Relaxed structures: Im-3m W(110) on P4/nbm BaAl2Te4(100)

8 cells of W(110) on 1 of BaAl2Te4(100), with [3-31] along [001]; the film is strained by +4.9% and −3.0% in the plane and −0.2% along its normal. The learned potential PET-MAD placed the film on the substrate, for up to three pairs of terminations. DFT then relaxed up to 6 Å on each side of the interface, with the rest of the substrate held and the rest of the film rigid, and the same atoms of each slab alone.

The interface (Al10Ba5Te20W48), relaxed in r2SCAN+rVV10:
83
Lattice="6.7176 0 0 0 8.5429 0 0 0 46.08" pbc="T T F"
Te 1.679 2.79 6.661
Te 5.042 5.761 6.66
Al 3.36 4.275 8.047
Al 6.717 4.273 8.021
Ba 6.716 0 8.27
Te 5.037 2.844 9.504
Te 1.68 5.702 9.505
Te 1.693 1.444 10.972
Te 5.026 7.101 10.97
Al 0 0 12.395
Al 3.359 0 12.395
Ba 0 4.271 12.395
Te 5.028 1.436 13.83
Te 1.69 7.107 13.83
Te 1.69 2.836 15.23
Te 5.028 5.707 15.23
Ba 0 0 16.666
Al 0 4.271 16.666
Al 3.359 4.271 16.666
Te 5.028 2.836 18.102
Te 1.69 5.707 18.102
Te 1.69 1.436 19.502
Te 5.028 7.107 19.502
Al 0 0 20.938
Al 3.359 0 20.938
Ba 0 4.271 20.938
Te 4.991 1.501 22.291
Te 1.728 7.037 22.287
Te 1.659 2.889 23.947
Te 5.062 5.636 23.951
Ba 0.002 8.534 24.803
Te 4.572 2.18 26.287
Te 2.156 6.344 26.286
Al 1.077 3.167 26.374
Al 5.663 5.35 26.372
W 0.415 1.524 28.437
W 2.895 2.648 28.438
W 5.462 3.728 28.432
W 1.275 4.791 28.433
W 3.842 5.872 28.436
W 6.322 6.995 28.436
W 4.634 0.494 28.481
W 2.103 8.026 28.482
W 3.369 4.26 30.642
W 2.526 1.074 30.666
W 5.04 2.116 30.654
W 0.834 3.187 30.655
W 5.903 5.332 30.654
W 1.698 6.403 30.654
W 4.211 7.445 30.666
W 0.01 8.531 30.658
W 4.63 0.522 32.874
W 0.428 1.594 32.878
W 2.948 2.662 32.874
W 5.464 3.725 32.876
W 1.273 4.793 32.876
W 3.789 5.857 32.874
W 6.31 6.925 32.877
W 2.108 7.996 32.874
W 2.529 1.056 35.105
W 5.048 2.124 35.105
W 0.85 3.192 35.105
W 3.369 4.259 35.105
W 5.888 5.327 35.105
W 1.689 6.395 35.105
W 4.208 7.463 35.105
W 0.01 8.531 35.105
W 4.628 0.521 37.325
W 0.429 1.589 37.325
W 2.948 2.657 37.325
W 5.468 3.725 37.325
W 1.269 4.793 37.325
W 3.788 5.86 37.325
W 6.307 6.928 37.325
W 2.109 7.996 37.325
W 2.528 1.057 39.467
W 5.047 2.125 39.467
W 0.848 3.192 39.467
W 3.367 4.26 39.467
W 5.887 5.328 39.467
W 1.688 6.396 39.467
W 4.207 7.464 39.467
W 0.009 8.532 39.467

The strained slab of Im-3m W(110) alone (W48), relaxed in r2SCAN+rVV10:
48
Lattice="6.7176 0 0 0 8.5429 0 0 0 24" pbc="T T F"
W 4.632 0.519 6.509
W 0.433 1.587 6.509
W 2.952 2.655 6.509
W 5.471 3.723 6.509
W 1.273 4.79 6.509
W 3.792 5.858 6.509
W 6.311 6.926 6.509
W 2.112 7.994 6.509
W 2.533 1.054 8.661
W 5.051 2.121 8.661
W 0.853 3.189 8.661
W 3.372 4.257 8.661
W 5.891 5.325 8.661
W 1.693 6.393 8.661
W 4.212 7.461 8.661
W 0.013 8.528 8.661
W 4.632 0.519 10.887
W 0.433 1.587 10.887
W 2.952 2.655 10.887
W 5.471 3.723 10.887
W 1.273 4.791 10.887
W 3.792 5.859 10.887
W 6.311 6.926 10.887
W 2.113 7.994 10.887
W 2.533 1.054 13.113
W 5.052 2.122 13.113
W 0.853 3.19 13.113
W 3.372 4.257 13.113
W 5.891 5.325 13.113
W 1.693 6.393 13.113
W 4.212 7.461 13.113
W 0.013 8.529 13.113
W 4.631 0.519 15.334
W 0.433 1.587 15.334
W 2.952 2.655 15.334
W 5.471 3.723 15.334
W 1.273 4.791 15.334
W 3.792 5.858 15.334
W 6.311 6.926 15.334
W 2.112 7.994 15.334
W 2.531 1.055 17.476
W 5.051 2.123 17.476
W 0.852 3.19 17.476
W 3.371 4.258 17.476
W 5.89 5.326 17.476
W 1.692 6.394 17.476
W 4.211 7.462 17.476
W 0.012 8.53 17.476
